Relaxed structures from a DFT study of atomic O adsorbed on amorphous SiO2 with 4.1 OH per nm²

They can include metastable forms and reference structures, such as a clean host or a free molecule. Learned potentials proposed many of the starting structures, and made any amorphous part.

A slab (H12O61Si29), relaxed in r2SCAN+rVV10 with the first 34 atoms held:
102
Lattice="12.0481 0 0 -0.1842 12.0409 0 0 0 28" pbc="T T F"
H 6.495 8.504 5
H 1.397 2.37 5.221
H 5.891 4.253 5.189
H 11.44 11.547 5.236
O 0.269 11.591 5.618
O 0.771 2.226 5.933
O 8.161 3.645 6.092
H 10.633 4.226 6.212
Si 6.606 3.958 6.436
Si 6.571 8.685 6.449
Si 0.771 0.764 6.654
O 7.192 10.182 6.744
H 2.94 4.14 6.884
Si 9.444 3.98 7.027
O 5.941 2.668 7.147
O 7.549 7.546 7.092
O 5.076 8.57 7.086
O 2.237 0.405 7.21
O 6.488 5.182 7.481
O 9.145 0.083 7.704
O 11.695 0.874 7.784
O 9.067 5.368 7.81
O 3.884 10.753 7.875
O 9.703 2.679 7.951
Si 7.654 6.183 7.968
Si 7.948 10.878 8
Si 3.326 0.06 8.346
Si 10.2 1.178 8.301
Si 4.285 9.267 8.312
O 8.806 9.659 8.647
O 2.967 8.441 8.835
O 6.863 11.426 9.101
O 5.329 9.28 9.562
O 2.308 11.819 9.685
Si 3.013 4.287 8.331
O 3.001 5.883 8.466
O 4.465 1.165 8.656
Si 5.359 2.513 8.656
O 4.385 3.747 8.989
O 1.812 3.558 9.143
O 7.322 6.415 9.537
Si 2.873 7.018 9.578
O 6.553 2.604 9.749
O 10.325 1.096 9.908
Si 9.203 9.466 10.212
O 1.457 6.77 10.329
O 11.717 3.269 10.517
O 10.711 9.934 10.498
Si 1.285 3.271 10.65
O 4.17 7.027 10.563
O 9.006 7.954 10.708
Si 7.12 11.505 10.708
O 9.024 3.19 10.784
Si 10.433 2.374 10.908
Si 4.982 8.403 10.912
Si 7.575 2.466 10.995
Si 7.663 7.079 10.964
Si 1.99 0.244 11.146
O 7.926 0.89 11.119
O 8.209 10.385 11.08
O 1.9 1.871 11.218
O 0.315 11.716 11.383
O 6.428 8.008 11.49
O 1.714 4.503 11.64
O 5.869 11.301 11.713
Si 1.246 6.056 11.772
Si 11.602 10.357 11.764
O 3.99 9.244 11.862
O 0.551 9.139 12.112
O 7.951 6.052 12.17
O 2.752 11.595 12.271
O 10.726 1.885 12.413
O 6.972 2.912 12.422
O 11.777 6.106 12.361
O 2.084 7.019 12.795
Si 3.41 10.277 12.965
O 10.787 10.578 13.211
O 9.644 11.496 13.162
Si 1.321 8.367 13.33
Si 5.984 11.338 13.365
Si 10.137 1.038 13.641
H 8.096 10.635 13.649
Si 8.272 6.477 13.719
O 9.748 7.173 13.725
Si 11.243 6.618 13.826
O 6.247 0.815 13.861
Si 7.157 2.143 13.86
O 2.359 9.452 13.902
O 7.186 10.386 13.892
O 4.607 10.727 13.931
O 8.7 1.621 14.036
H 7.128 8.397 14.13
O 7.176 7.456 14.357
O 0.189 7.806 14.35
O 8.34 5.121 14.62
O 11.239 1.107 14.812
O 11.165 5.371 14.878
H 11.932 4.819 15.043
H 9.222 4.923 14.968
O 6.684 3.058 15.08
H 7.122 3.926 15.11
H 11.232 0.44 15.501

A slab (H12O61Si29), relaxed in r2SCAN+rVV10 with the first 34 atoms held:
102
Lattice="12.0481 0 0 -0.1842 12.0409 0 0 0 28" pbc="T T F"
H 6.495 8.504 5
H 1.397 2.37 5.221
H 5.891 4.253 5.189
H 11.44 11.547 5.236
O 0.269 11.591 5.618
O 0.771 2.226 5.933
O 8.161 3.645 6.092
H 10.633 4.226 6.212
Si 6.606 3.958 6.436
Si 6.571 8.685 6.449
Si 0.771 0.764 6.654
O 7.192 10.182 6.744
H 2.94 4.14 6.884
Si 9.444 3.98 7.027
O 5.941 2.668 7.147
O 7.549 7.546 7.092
O 5.076 8.57 7.086
O 2.237 0.405 7.21
O 6.488 5.182 7.481
O 9.145 0.083 7.704
O 11.695 0.874 7.784
O 9.067 5.368 7.81
O 3.884 10.753 7.875
O 9.703 2.679 7.951
Si 7.654 6.183 7.968
Si 7.948 10.878 8
Si 3.326 0.06 8.346
Si 10.2 1.178 8.301
Si 4.285 9.267 8.312
O 8.806 9.659 8.647
O 2.967 8.441 8.835
O 6.863 11.426 9.101
O 5.329 9.28 9.562
O 2.308 11.819 9.685
Si 3.013 4.288 8.33
O 3.001 5.884 8.466
O 4.465 1.165 8.656
Si 5.359 2.513 8.656
O 4.385 3.747 8.989
O 1.811 3.559 9.143
O 7.323 6.416 9.537
Si 2.873 7.018 9.578
O 6.552 2.604 9.749
O 10.324 1.096 9.908
Si 9.203 9.466 10.212
O 1.457 6.77 10.328
O 11.717 3.27 10.515
O 10.712 9.935 10.497
Si 1.284 3.271 10.649
O 4.169 7.027 10.563
O 9.006 7.955 10.709
Si 7.12 11.505 10.708
O 9.023 3.191 10.782
Si 10.432 2.375 10.907
Si 4.982 8.403 10.912
Si 7.575 2.467 10.994
Si 7.663 7.08 10.965
Si 1.99 0.245 11.146
O 7.926 0.891 11.118
O 8.21 10.387 11.08
O 1.9 1.872 11.217
O 0.315 11.717 11.383
O 6.428 8.009 11.491
O 1.713 4.504 11.64
O 5.869 11.301 11.713
Si 1.245 6.057 11.772
Si 11.601 10.358 11.763
O 3.99 9.245 11.861
O 0.55 9.139 12.111
O 7.95 6.053 12.171
O 2.752 11.597 12.271
O 10.725 1.886 12.413
O 6.973 2.912 12.422
O 11.775 6.108 12.36
O 2.083 7.02 12.795
Si 3.41 10.278 12.964
O 10.787 10.578 13.211
O 9.643 11.496 13.163
Si 1.32 8.367 13.33
Si 5.984 11.338 13.365
Si 10.139 1.038 13.64
Si 8.271 6.478 13.721
O 9.747 7.175 13.726
H 8.096 10.632 13.652
Si 11.242 6.619 13.826
O 6.252 0.815 13.861
Si 7.159 2.144 13.86
O 2.358 9.454 13.901
O 7.185 10.384 13.892
O 4.606 10.729 13.93
O 8.703 1.624 14.037
H 7.127 8.397 14.13
O 7.175 7.456 14.358
O 0.188 7.807 14.35
O 8.339 5.122 14.621
O 11.241 1.103 14.811
O 11.165 5.373 14.877
H 11.931 4.819 15.041
H 9.221 4.925 14.97
O 6.683 3.057 15.08
H 7.12 3.926 15.112
H 11.263 0.41 15.473

A slab (H12O61Si29), relaxed in r2SCAN+rVV10 with the first 34 atoms held:
102
Lattice="12.0481 0 0 -0.1842 12.0409 0 0 0 28" pbc="T T F"
H 6.495 8.504 5
H 1.397 2.37 5.221
H 5.891 4.253 5.189
H 11.44 11.547 5.236
O 0.269 11.591 5.618
O 0.771 2.226 5.933
O 8.161 3.645 6.092
H 10.633 4.226 6.212
Si 6.606 3.958 6.436
Si 6.571 8.685 6.449
Si 0.771 0.764 6.654
O 7.192 10.182 6.744
H 2.94 4.14 6.884
Si 9.444 3.98 7.027
O 5.941 2.668 7.147
O 7.549 7.546 7.092
O 5.076 8.57 7.086
O 2.237 0.405 7.21
O 6.488 5.182 7.481
O 9.145 0.083 7.704
O 11.695 0.874 7.784
O 9.067 5.368 7.81
O 3.884 10.753 7.875
O 9.703 2.679 7.951
Si 7.654 6.183 7.968
Si 7.948 10.878 8
Si 3.326 0.06 8.346
Si 10.2 1.178 8.301
Si 4.285 9.267 8.312
O 8.806 9.659 8.647
O 2.967 8.441 8.835
O 6.863 11.426 9.101
O 5.329 9.28 9.562
O 2.308 11.819 9.685
Si 2.992 4.284 8.336
O 2.992 5.88 8.474
O 4.472 1.16 8.659
Si 5.358 2.515 8.658
O 4.361 3.732 8.992
O 1.775 3.577 9.156
O 7.32 6.427 9.534
Si 2.86 7.02 9.579
O 6.554 2.631 9.752
O 10.305 1.072 9.903
Si 9.215 9.476 10.209
O 1.431 6.788 10.313
O 10.731 9.925 10.466
O 11.709 3.216 10.604
O 4.152 7.03 10.571
Si 1.279 3.28 10.674
O 8.994 7.971 10.719
Si 7.12 11.496 10.716
O 9.028 3.163 10.844
Si 10.417 2.309 10.949
Si 4.967 8.408 10.915
Si 7.561 2.465 11.011
Si 7.653 7.092 10.964
Si 2.012 0.268 11.139
O 7.89 0.892 11.121
O 8.255 10.424 11.091
O 1.947 1.896 11.226
O 0.337 11.749 11.325
O 6.414 8.014 11.495
O 1.689 4.535 11.646
O 5.884 11.255 11.735
Si 1.204 6.088 11.761
Si 11.532 10.461 11.755
O 3.965 9.247 11.861
O 7.937 6.05 12.157
O 0.402 9.219 12.223
O 11.734 6.125 12.348
O 2.744 11.605 12.275
O 10.669 1.705 12.416
O 6.925 2.903 12.428
O 2.018 7.079 12.773
O 10.558 11.041 12.933
Si 3.373 10.273 12.965
Si 1.237 8.398 13.353
Si 5.955 11.309 13.386
Si 10.534 0.523 13.486
Si 8.235 6.434 13.72
Si 11.209 6.588 13.835
O 9.708 7.137 13.766
O 6.238 0.791 13.874
Si 7.012 2.195 13.9
O 2.309 9.467 13.903
O 4.559 10.729 13.935
O 8.952 0.47 13.99
O 7.097 10.311 13.967
H 7.072 8.336 14.144
H 7.951 10.735 14.118
O 8.595 1.847 14.376
O 7.127 7.394 14.366
O 0.144 7.779 14.384
O 8.273 5.054 14.585
O 11.586 0.895 14.654
O 11.149 5.31 14.845
H 11.892 4.708 14.922
H 9.148 4.804 14.914
O 6.389 3.146 15.024
H 6.842 4.002 15.095
H 11.695 0.29 15.39

A slab (H12O61Si29), relaxed in r2SCAN+rVV10 with the first 34 atoms held:
102
Lattice="12.0481 0 0 -0.1842 12.0409 0 0 0 28" pbc="T T F"
H 6.495 8.504 5
H 1.397 2.37 5.221
H 5.891 4.253 5.189
H 11.44 11.547 5.236
O 0.269 11.591 5.618
O 0.771 2.226 5.933
O 8.161 3.645 6.092
H 10.633 4.226 6.212
Si 6.606 3.958 6.436
Si 6.571 8.685 6.449
Si 0.771 0.764 6.654
O 7.192 10.182 6.744
H 2.94 4.14 6.884
Si 9.444 3.98 7.027
O 5.941 2.668 7.147
O 7.549 7.546 7.092
O 5.076 8.57 7.086
O 2.237 0.405 7.21
O 6.488 5.182 7.481
O 9.145 0.083 7.704
O 11.695 0.874 7.784
O 9.067 5.368 7.81
O 3.884 10.753 7.875
O 9.703 2.679 7.951
Si 7.654 6.183 7.968
Si 7.948 10.878 8
Si 3.326 0.06 8.346
Si 10.2 1.178 8.301
Si 4.285 9.267 8.312
O 8.806 9.659 8.647
O 2.967 8.441 8.835
O 6.863 11.426 9.101
O 5.329 9.28 9.562
O 2.308 11.819 9.685
Si 3.013 4.295 8.328
O 3.015 5.891 8.448
O 4.471 1.165 8.659
Si 5.364 2.516 8.669
O 4.382 3.748 8.986
O 1.805 3.593 9.153
O 7.326 6.425 9.536
Si 2.857 7.016 9.564
O 6.519 2.626 9.818
O 10.341 1.096 9.902
Si 9.194 9.477 10.219
O 1.414 6.78 10.267
O 11.724 3.275 10.541
O 10.674 10.008 10.519
O 4.142 7.02 10.567
Si 1.293 3.307 10.666
O 8.999 7.966 10.726
Si 7.099 11.49 10.704
O 9.029 3.186 10.768
Si 10.439 2.373 10.902
Si 4.959 8.397 10.908
O 7.947 0.864 11.047
Si 7.598 2.439 11.018
Si 7.655 7.082 10.97
Si 2.01 0.278 11.143
O 8.18 10.37 11.106
O 1.944 1.912 11.216
O 0.332 11.784 11.377
O 6.405 7.999 11.492
O 1.683 4.567 11.643
Si 1.174 6.116 11.731
O 5.851 11.302 11.714
O 3.951 9.244 11.839
Si 11.429 10.577 11.828
O 7.933 6.043 12.168
O 11.695 6.16 12.296
O 2.76 11.612 12.269
O 10.7 1.83 12.39
O 0.223 9.312 12.374
O 7.137 2.763 12.537
O 1.953 7.163 12.713
O 10.393 11.231 12.925
Si 3.362 10.261 12.953
Si 1.167 8.442 13.372
Si 5.943 11.258 13.365
Si 10.288 0.714 13.469
H 8.01 10.412 13.47
Si 8.207 6.414 13.744
O 8.731 0.919 13.818
Si 11.236 6.564 13.817
O 9.714 7.042 13.8
O 7.136 10.257 13.846
O 6.207 0.714 13.923
Si 7.365 1.834 13.878
O 2.276 9.487 13.886
O 4.571 10.649 13.932
H 7.053 8.343 14.117
O 10.756 4.157 14.279
O 7.125 7.41 14.367
O 0.136 7.746 14.422
H 11.286 3.405 14.596
O 11.234 1.084 14.741
H 9.062 4.615 14.685
O 8.203 5.075 14.657
O 11.503 5.284 14.847
H 7.38 3.668 15.123
O 7.294 2.701 15.213
H 11.117 0.62 15.573
